Relaxed surfaces of CsNaY3F9O2 (P-6m2)

Miller indices refer to the conventional cell with roughly a = 8.1 Å, c = 4.4 Å. A slab's termination, or an adsorbate's site, needn't be the most stable one. Unless it was free, the lattice is the bulk crystal's, which may come from another functional.

A (10-10) slab (2 Cs, 18 F, 2 Na, 4 O and 6 Y atoms), relaxed in r2SCAN+rVV10 with the first 12 atoms held:
32
Lattice="4.3364 0 0 0 8.1899 0 0 0 29.3237" pbc="T T F"
F 2.168 4.095 12.721
Cs 2.168 0 12.918
Y 0 4.095 13.155
F 0 1.944 14.041
F 0 6.245 14.041
O 0.753 4.095 15.283
O 3.583 4.095 15.283
F 0 0 16.09
Y 0 2.252 16.346
Y 0 5.938 16.346
F 2.168 1.876 16.564
F 2.168 6.314 16.564
O 0.749 0 8.147
O 3.588 0 8.147
F 0 4.095 8.915
Y 0 1.733 9.314
Y 0 6.457 9.314
F 2.168 2.146 9.556
F 2.168 6.044 9.556
Na 2.168 4.095 10.513
F 0 0 10.758
F 0 2.739 11.336
F 0 5.451 11.336
Na 2.168 0 17.668
F 0 4.095 17.781
F 0 1.329 18.412
F 0 6.861 18.412
F 2.168 0 19.89
Y 0 0 20.243
Cs 2.168 4.095 20.176
F 0 1.844 21.22
F 0 6.346 21.22

A (11-20) slab (3 Cs, 27 F, 3 Na, 6 O and 9 Y atoms), relaxed in r2SCAN+rVV10:
48
Lattice="4.3364 0 0 0 14.1853 0 0 0 29.0072" pbc="T T F"
F 2.168 8.308 7.83
F 0 5.915 8.237
Y 0 8.057 8.46
F 0 3.157 9.196
F 0 9.904 9.515
Na 2.168 2.251 9.959
Y 0 4.925 10.36
O 0.754 7.232 10.378
O 3.582 7.232 10.378
F 0 0.544 10.511
F 2.168 4.546 10.495
Cs 2.168 12.253 10.558
F 0 3.21 11.847
F 2.168 1.298 12.154
Y 0 8.025 12.333
F 0 12.823 12.411
F 0 5.848 12.531
Y 0 1.123 12.615
F 2.168 8.305 12.673
F 0 10.128 13.136
O 0.752 0.021 14.504
O 3.585 0.021 14.504
F 0 2.504 14.504
Cs 2.168 4.531 14.504
F 0 7.754 14.504
Na 2.168 9.471 14.504
F 2.168 11.606 14.504
Y 0 12.076 14.504
F 0 10.128 15.871
F 2.168 8.305 16.334
Y 0 1.123 16.393
F 0 5.848 16.476
F 0 12.823 16.596
Y 0 8.025 16.674
F 2.168 1.298 16.853
F 0 3.21 17.16
Cs 2.168 12.253 18.449
F 0 0.544 18.496
F 2.168 4.546 18.512
Y 0 4.925 18.647
O 0.754 7.232 18.63
O 3.582 7.232 18.63
Na 2.168 2.251 19.049
F 0 9.904 19.492
F 0 3.157 19.812
Y 0 8.057 20.547
F 0 5.915 20.771
F 2.168 8.308 21.177

A (10-10) slab (2 Cs, 18 F, 2 Na, 4 O and 6 Y atoms), relaxed in r2SCAN+rVV10 with the first 14 atoms held:
32
Lattice="4.3364 0 0 0 8.1899 0 0 0 30.5653" pbc="T T F"
F 0 0 12.948
Y 0 2.252 13.204
Y 0 5.938 13.204
F 2.168 1.876 13.421
F 2.168 6.314 13.421
Na 2.168 0 14.504
F 0 4.095 14.623
F 0 1.348 15.283
F 0 6.842 15.283
F 2.168 0 16.671
Cs 2.168 4.095 16.869
Y 0 0 17.105
F 0 2.151 17.991
F 0 6.039 17.991
F 0 5.515 8.454
F 2.168 3.688 9.57
Y 0 4.136 9.983
Cs 2.168 8.019 9.963
F 0 1.91 10.82
F 0 6.284 10.989
O 0.753 4.092 12.13
O 3.584 4.092 12.13
O 0.754 8.174 19.226
O 3.583 8.174 19.226
F 0 4.134 20.028
Y 0 1.838 20.345
Y 0 6.326 20.253
F 2.168 2.248 20.487
F 2.168 5.839 20.843
F 0 8.02 21.672
Na 2.168 3.74 22.1
F 0 2.909 22.287

A (0001) slab (3 Cs, 27 F, 3 Na, 6 O and 9 Y atoms), relaxed in r2SCAN+rVV10 with the first 16 atoms held:
48
Lattice="8.1899 0 0 -4.0949 7.0926 0 0 0 27.9745" pbc="T T F"
O 0 0 12.526
F 2.151 1.242 13.28
F 6.039 1.242 13.28
Y 0 2.128 13.28
F -1.348 3.95 13.28
F 1.348 3.95 13.28
F 4.095 4.609 13.28
Y -2.252 6.029 13.28
Y 2.252 6.029 13.28
F 0 6.285 13.28
O 0 0 14.033
Cs 4.095 2.364 15.448
F 0 2.562 15.448
Na 0 4.728 15.448
F -1.876 5.812 15.448
F 1.876 5.812 15.448
O 0 0 8.086
F -1.364 3.941 8.7
F 1.364 3.941 8.7
F 0 6.304 8.7
F 2.093 1.208 8.958
F 6.097 1.208 8.958
Y 0 2.168 8.961
F 4.095 4.676 8.958
Y -2.217 6.008 8.961
Y 2.217 6.008 8.961
O 0 0 9.592
F 0 2.614 11.043
F -1.831 5.786 11.043
F 1.831 5.786 11.043
Cs 4.095 2.364 11.231
Na 0 4.728 11.534
O 0 0 16.909
F -1.388 3.927 17.414
F 1.388 3.927 17.414
F 0 6.331 17.414
F 2.172 1.254 17.593
F 6.018 1.254 17.593
F 4.095 4.585 17.593
Y 0 2.154 17.703
Y -2.229 6.015 17.703
Y 2.229 6.015 17.703
O 0 0 18.415
Cs 4.095 2.364 19.448
F 0 2.663 19.763
F -1.789 5.761 19.763
F 1.789 5.761 19.763
Na 0 4.728 20.22

A (10-11) slab (3 Cs, 27 F, 3 Na, 6 O and 9 Y atoms), relaxed in r2SCAN+rVV10 with the first 19 atoms held:
48
Lattice="8.1899 0 0 4.0949 8.3133 0 0 0 27.4792" pbc="T T F"
F 8.19 0.143 11.546
F 6.842 7.894 11.89
F 9.538 7.894 11.89
F 2.219 2.3 12.769
F 5.971 2.3 12.769
Y 8.19 6.339 12.84
Na 4.095 1.376 13.334
O 8.19 4.131 13.307
F 6.039 5.583 13.303
F 10.34 5.583 13.303
F 4.095 3.835 14.372
Y 1.843 3.616 14.505
Y 6.347 3.616 14.505
F 8.19 7.841 14.464
O 8.19 4.917 14.593
Cs 4.095 7.672 14.567
F 8.19 2.405 15.246
F 2.747 1.843 15.589
F 5.443 1.843 15.589
F 8.189 5.487 7.717
Na 8.189 7.583 8.245
F 2.287 0.049 9.05
F 5.901 0.048 9.051
Y 8.189 4.073 9.266
O 8.189 1.864 9.574
F 2.085 3.501 9.637
F 6.103 3.5 9.637
Y 1.901 1.29 10.707
Y 6.288 1.289 10.707
Cs 4.092 5.47 10.75
F 8.189 5.589 10.785
F 4.095 1.791 10.858
O 8.189 2.559 10.913
F 2.481 4.766 16.39
Y 4.084 0.245 16.55
F 5.778 4.617 16.532
Na 4.052 3.296 16.806
F 10.312 7.828 16.997
O 8.121 6.239 17.107
F 6.012 7.97 17.115
F 4.376 1.637 18.115
Cs 7.711 2.004 18.123
Y 10.109 5.899 18.103
Y 6.135 6.001 18.133
O 8.156 6.976 18.425
F 4.012 6.265 18.659
F 9.729 4.091 18.995
F 6.534 4.445 19.394

A (0001) slab (6 Cs, 54 F, 6 Na, 12 O and 18 Y atoms), relaxed in r2SCAN+rVV10 with the first 42 atoms held:
96
Lattice="8.1899 0 0 0 14.1853 0 0 0 29.3893" pbc="T T F"
Cs 4.095 2.364 12.526
F 0 2.562 12.526
Na 0 4.728 12.526
F 1.876 5.812 12.526
F 6.314 5.812 12.526
Cs 0 9.457 12.526
F 4.095 9.655 12.526
Na 4.095 11.821 12.526
F 2.219 12.904 12.526
F 5.971 12.904 12.526
O 0 0 13.941
O 4.095 7.093 13.941
F 2.151 1.242 14.695
F 6.039 1.242 14.695
Y 0 2.128 14.695
F 1.348 3.95 14.695
F 6.842 3.95 14.695
F 4.095 4.609 14.695
Y 2.252 6.029 14.695
Y 5.938 6.029 14.695
F 0 6.285 14.695
F 1.944 8.334 14.695
F 6.245 8.334 14.695
Y 4.095 9.22 14.695
F 2.747 11.043 14.695
F 5.443 11.043 14.695
F 0 11.702 14.695
Y 1.843 13.121 14.695
Y 6.347 13.121 14.695
F 4.095 13.378 14.695
O 0 0 15.448
O 4.095 7.093 15.448
Cs 4.095 2.364 16.863
F 0 2.562 16.863
Na 0 4.728 16.863
F 1.876 5.812 16.863
F 6.314 5.812 16.863
Cs 0 9.457 16.863
F 4.095 9.655 16.863
Na 4.095 11.821 16.863
F 2.219 12.904 16.863
F 5.971 12.904 16.863
Na 4.095 11.935 8.125
F 4.095 9.779 8.224
F 2.01 12.485 8.285
F 6.18 12.485 8.285
Cs 0 10.065 8.396
O 4.095 7.029 9.54
O 0 0.053 9.577
F 1.915 8.254 10.218
F 6.275 8.254 10.218
F 4.095 13.337 10.234
F 1.346 3.98 10.303
F 6.843 3.98 10.303
Y 4.095 9.283 10.279
Y 1.855 13.132 10.325
Y 6.335 13.132 10.325
F 2.103 1.286 10.44
F 6.087 1.286 10.44
Y 0 2.139 10.41
Y 2.248 6.018 10.418
Y 5.942 6.018 10.418
F 0 6.287 10.381
F 4.095 4.658 10.509
F 2.7 10.998 10.568
F 5.49 10.998 10.568
F 0 11.753 10.555
O 4.095 7.129 11.043
O 0 0.036 11.083
O 0 0.036 18.347
O 4.095 7.129 18.306
F 1.395 3.906 18.821
F 6.794 3.906 18.821
F 4.095 4.661 18.834
F 1.992 8.379 18.949
F 6.198 8.379 18.949
F 0 11.751 18.881
Y 4.095 9.232 18.979
Y 1.847 13.111 18.971
Y 6.342 13.111 18.971
F 4.095 13.38 19.008
Y 0 2.19 19.11
Y 2.24 6.039 19.065
Y 5.95 6.039 19.065
F 2.748 11.072 19.086
F 5.441 11.072 19.086
F 2.18 1.162 19.171
F 6.01 1.162 19.171
F 0 6.244 19.156
O 4.095 7.146 19.812
O 0 14.121 19.849
Cs 4.095 2.973 20.994
F 2.085 5.392 21.104
F 6.105 5.392 21.104
F 0 2.687 21.165
Na 0 4.843 21.265
